Relaxed structures: Pm-3m VTc(110) on Pnnm NiSb2(010)

3 cells of VTc(110) on 2 of NiSb2(010), with [1-11] along [100]; the film is strained by +4.6% and −0.6% in the plane and −1.2% along its normal. The learned potential PET-MAD placed the film on the substrate, for up to three pairs of terminations. DFT then relaxed up to 6 Å on each side of the interface, with the rest of the substrate held and the rest of the film rigid, and the same atoms of each slab alone.

The interface (8 Ni, 16 Sb, 18 Tc and 18 V atoms), relaxed in r2SCAN+rVV10:
60
Lattice="0 5.172 0 -7.6959 0 0 0 0 38.4" pbc="T T F"
Sb -3.85 3.718 7.469
Sb -0.002 3.718 7.469
Ni -5.774 2.536 8.574
Ni -1.926 2.536 8.574
Sb -3.848 0.966 9.101
Sb 0 0.966 9.101
Sb -5.773 3.743 10.697
Sb -1.925 3.743 10.697
Ni -3.849 0.005 11.543
Ni -0.001 0.005 11.543
Sb -5.772 1.45 12.416
Sb -1.924 1.45 12.416
Sb -3.849 4.054 13.788
Sb -0.008 4.072 13.804
Ni -5.789 2.61 14.657
Ni -1.916 2.619 14.666
Sb -3.85 1.18 15.499
Sb -0.014 1.156 15.595
Sb -5.789 3.789 16.901
Sb -1.912 3.728 16.984
Ni -3.878 5.16 17.733
Ni -7.682 5.111 17.926
Sb -2.038 1.325 18.579
Sb -5.703 1.521 18.577
Tc -3.856 1.245 20.62
V -3.88 3.891 20.597
V -6.551 0.338 20.75
Tc -6.438 3.058 20.719
Tc -1.268 4.742 20.667
V -1.226 2.283 20.843
V -2.604 0.445 22.726
V -5.172 2.174 22.72
Tc -2.613 3.042 22.715
Tc -5.142 4.749 22.718
Tc -0.023 1.306 22.767
V -0.029 3.911 22.799
V -6.435 0.453 24.845
Tc -3.878 1.308 24.821
V -1.322 2.17 24.85
Tc -6.434 3.038 24.83
V -3.883 3.896 24.831
Tc -1.321 4.753 24.828
V -2.597 0.448 26.911
Tc -0.031 1.309 26.918
V -5.162 2.172 26.911
Tc -2.596 3.033 26.918
V -0.032 3.896 26.911
Tc -5.161 4.757 26.918
V -6.442 0.448 29.023
Tc -3.877 1.31 28.987
V -1.311 2.172 29.023
Tc -6.442 3.034 28.987
V -3.876 3.896 29.023
Tc -1.312 4.758 28.987
V -2.589 0.447 30.995
Tc -0.025 1.312 30.983
V -5.154 2.171 30.995
Tc -2.591 3.035 30.983
V -0.023 3.895 30.995
Tc -5.156 4.759 30.983

The strained slab of Pm-3m VTc(110) alone (18 Tc and 18 V atoms), relaxed in r2SCAN+rVV10:
36
Lattice="0 5.172 0 -7.6959 0 0 0 0 24" pbc="T T F"
V -6.454 0.424 6.877
Tc -3.889 1.288 6.869
V -1.324 2.148 6.877
Tc -6.454 3.012 6.869
V -3.889 3.872 6.877
Tc -1.323 4.736 6.869
V -2.607 0.426 8.835
V -5.173 2.15 8.835
V -0.042 3.874 8.835
Tc -0.042 1.288 8.856
Tc -2.607 3.012 8.856
Tc -5.172 4.736 8.856
V -6.455 0.425 10.959
Tc -3.89 1.288 10.951
V -1.325 2.149 10.959
Tc -6.455 3.012 10.951
V -3.89 3.873 10.959
Tc -1.325 4.736 10.951
V -2.608 0.426 13.029
Tc -0.042 1.287 13.036
V -5.174 2.15 13.029
Tc -2.607 3.011 13.036
V -0.043 3.874 13.029
Tc -5.173 4.735 13.036
V -6.453 0.426 15.141
Tc -3.888 1.288 15.105
V -1.323 2.15 15.141
Tc -6.454 3.012 15.105
V -3.888 3.874 15.141
Tc -1.323 4.736 15.105
V -2.6 0.425 17.113
Tc -0.037 1.289 17.1
V -5.165 2.149 17.113
Tc -2.602 3.013 17.1
V -0.035 3.873 17.113
Tc -5.167 4.737 17.1
